Relaxed structures: Al0.3125Ga0.6875N/Al0.25Ga0.75N on GaN(0001)

Each layer is strained to the substrate's lattice, and an alloy is one quasirandom cell.

A superlattice of the two layers (15 Al, 33 Ga and 48 N atoms), relaxed in r2SCAN:
96
Lattice="6.364 0 0 -3.182 5.5114 0 0 0 30.663" pbc="T T T"
N 0.001 3.669 0.645
N 1.552 0.901 0.682
N 4.811 0.899 0.675
N 3.179 3.713 0.694
Al -1.584 4.59 1.244
Al -0.003 1.842 1.256
Ga 3.184 1.832 1.269
Al 1.582 4.593 1.255
N -1.585 4.594 3.136
N -0.037 1.82 3.151
N 3.215 1.814 3.219
N 1.584 4.635 3.156
Ga 1.58 0.917 3.796
Al 4.781 0.916 3.791
Ga -0.001 3.671 3.79
Ga 3.181 3.683 3.782
N 4.812 0.937 5.697
N 0 3.634 5.75
N 3.182 3.678 5.733
N 1.553 0.937 5.756
Al -0.006 1.835 6.347
Ga 3.189 1.833 6.347
Ga -1.589 4.592 6.365
Ga 1.589 4.599 6.351
N -0.004 1.838 8.248
N 3.183 1.836 8.31
N -1.59 4.591 8.318
N 1.587 4.594 8.306
Ga 1.58 0.924 8.931
Ga 4.78 0.921 8.933
Ga 0.001 3.665 8.94
Ga 3.178 3.675 8.942
N 1.552 0.903 10.894
N 4.81 0.899 10.89
N 0.001 3.67 10.915
N 3.178 3.713 10.904
Al -0.004 1.836 11.483
Ga 3.183 1.833 11.487
Al -1.59 4.594 11.469
Al 1.587 4.596 11.481
N -0.037 1.816 13.376
N 3.215 1.814 13.442
N -1.589 4.596 13.359
N 1.586 4.637 13.38
Ga 1.579 0.917 14.025
Al 4.782 0.916 14.017
Ga -0.001 3.671 14.008
Ga 3.181 3.684 14.008
N 4.816 0.936 15.922
N 1.551 0.935 15.984
N 0 3.633 15.968
N 3.183 3.681 15.957
Al -0.007 1.837 16.578
Ga 3.191 1.833 16.56
Ga -1.586 4.59 16.593
Ga 1.588 4.599 16.578
N 3.187 1.837 18.51
N -0.006 1.877 18.487
N 1.557 4.576 18.536
N -1.558 4.571 18.551
Ga 1.587 0.925 19.133
Ga 4.776 0.92 19.148
Al 0.003 3.669 19.133
Ga 3.178 3.672 19.153
N 0.039 3.691 21.032
N 1.627 0.942 21.088
N 4.74 0.9 21.11
N 3.148 3.653 21.117
Ga 0.001 1.843 21.688
Al 3.185 1.837 21.694
Ga -1.582 4.59 21.682
Al 1.587 4.591 21.68
N 0.001 1.839 23.634
N 3.183 1.834 23.593
N -1.585 4.594 23.637
N 1.587 4.593 23.581
Ga 3.177 3.673 24.238
Ga 1.595 0.923 24.261
Ga 4.772 0.915 24.252
Ga 0.008 3.675 24.26
N 1.556 0.938 26.225
N 4.809 0.936 26.219
N 0.003 3.634 26.214
N 3.18 3.676 26.196
Al 0 1.841 26.826
Ga 3.183 1.836 26.826
Ga -1.586 4.59 26.829
Ga 1.587 4.591 26.833
N 0 1.882 28.731
N 3.182 1.838 28.777
N -1.554 4.571 28.791
N 1.554 4.571 28.79
Ga 1.58 0.921 29.387
Ga 4.783 0.92 29.385
Al 0 3.667 29.393
Ga 3.181 3.679 29.402

A superlattice of the two layers (14 Al, 34 Ga and 48 N atoms), relaxed in r2SCAN:
96
Lattice="6.364 0 0 -3.182 5.5114 0 0 0 30.663" pbc="T T T"
N 3.22 1.813 0.61
N -1.583 4.593 0.641
N 1.587 4.634 0.603
N -0.032 1.82 0.656
Al 4.772 0.916 1.241
Ga 3.177 3.671 1.233
Ga 1.598 0.925 1.257
Ga 0.01 3.675 1.261
N 4.807 0.937 3.149
N 1.56 0.94 3.213
N 0.004 3.635 3.213
N 3.181 3.672 3.185
Al -0.006 1.833 3.796
Ga 3.191 1.833 3.811
Ga -1.589 4.592 3.813
Ga 1.592 4.6 3.808
N -0.004 1.837 5.696
N 3.184 1.836 5.767
N -1.59 4.591 5.765
N 1.589 4.594 5.759
Ga 1.58 0.923 6.379
Ga 4.782 0.92 6.384
Ga 0.001 3.664 6.386
Ga 3.18 3.676 6.393
N 1.552 0.902 8.34
N 4.811 0.899 8.337
N 0.002 3.669 8.36
N 3.178 3.713 8.352
Al -0.003 1.836 8.928
Ga 3.183 1.832 8.932
Al -1.589 4.593 8.914
Al 1.588 4.596 8.926
N -0.037 1.817 10.819
N -1.588 4.597 10.802
N 1.586 4.636 10.823
N 3.215 1.814 10.884
Ga 3.18 3.684 11.448
Ga 1.579 0.917 11.466
Al 4.782 0.916 11.458
Ga -0.001 3.671 11.45
N 1.551 0.936 13.424
N 4.815 0.937 13.361
N 0 3.633 13.408
N 3.183 3.681 13.396
Al -0.008 1.837 14.016
Ga 3.19 1.834 13.998
Ga -1.587 4.59 14.031
Ga 1.588 4.6 14.015
N 3.186 1.838 15.946
N -0.007 1.877 15.923
N -1.559 4.571 15.987
N 1.556 4.577 15.971
Ga 1.586 0.925 16.566
Ga 4.775 0.92 16.584
Al 0.002 3.669 16.567
Ga 3.176 3.673 16.589
N 1.625 0.942 18.52
N 4.739 0.9 18.545
N 0.038 3.692 18.465
N 3.147 3.653 18.551
Ga 0.001 1.844 19.12
Al 3.183 1.837 19.126
Ga -1.582 4.591 19.115
Al 1.585 4.591 19.114
N 3.181 1.833 21.024
N 1.584 4.593 21.014
N 0 1.839 21.066
N -1.586 4.593 21.069
Ga 1.592 0.922 21.695
Ga 4.771 0.915 21.682
Ga 0.005 3.675 21.696
Ga 3.175 3.673 21.667
N 4.809 0.936 23.647
N 3.179 3.676 23.623
N 1.554 0.938 23.658
N 0.001 3.634 23.652
Al -0.002 1.839 24.262
Ga 3.183 1.837 24.253
Ga -1.59 4.59 24.265
Ga 1.589 4.592 24.264
N 3.184 1.84 26.198
N -0.003 1.878 26.169
N -1.56 4.571 26.228
N 1.558 4.574 26.218
Ga 1.586 0.925 26.817
Ga 4.777 0.92 26.822
Al 0.003 3.669 26.815
Ga 3.177 3.674 26.837
N 0.04 3.691 28.714
N 1.626 0.944 28.77
N 4.74 0.899 28.782
N 3.146 3.652 28.8
Ga -0.002 1.842 29.37
Al 3.188 1.835 29.374
Ga -1.581 4.59 29.358
Al 1.586 4.595 29.363
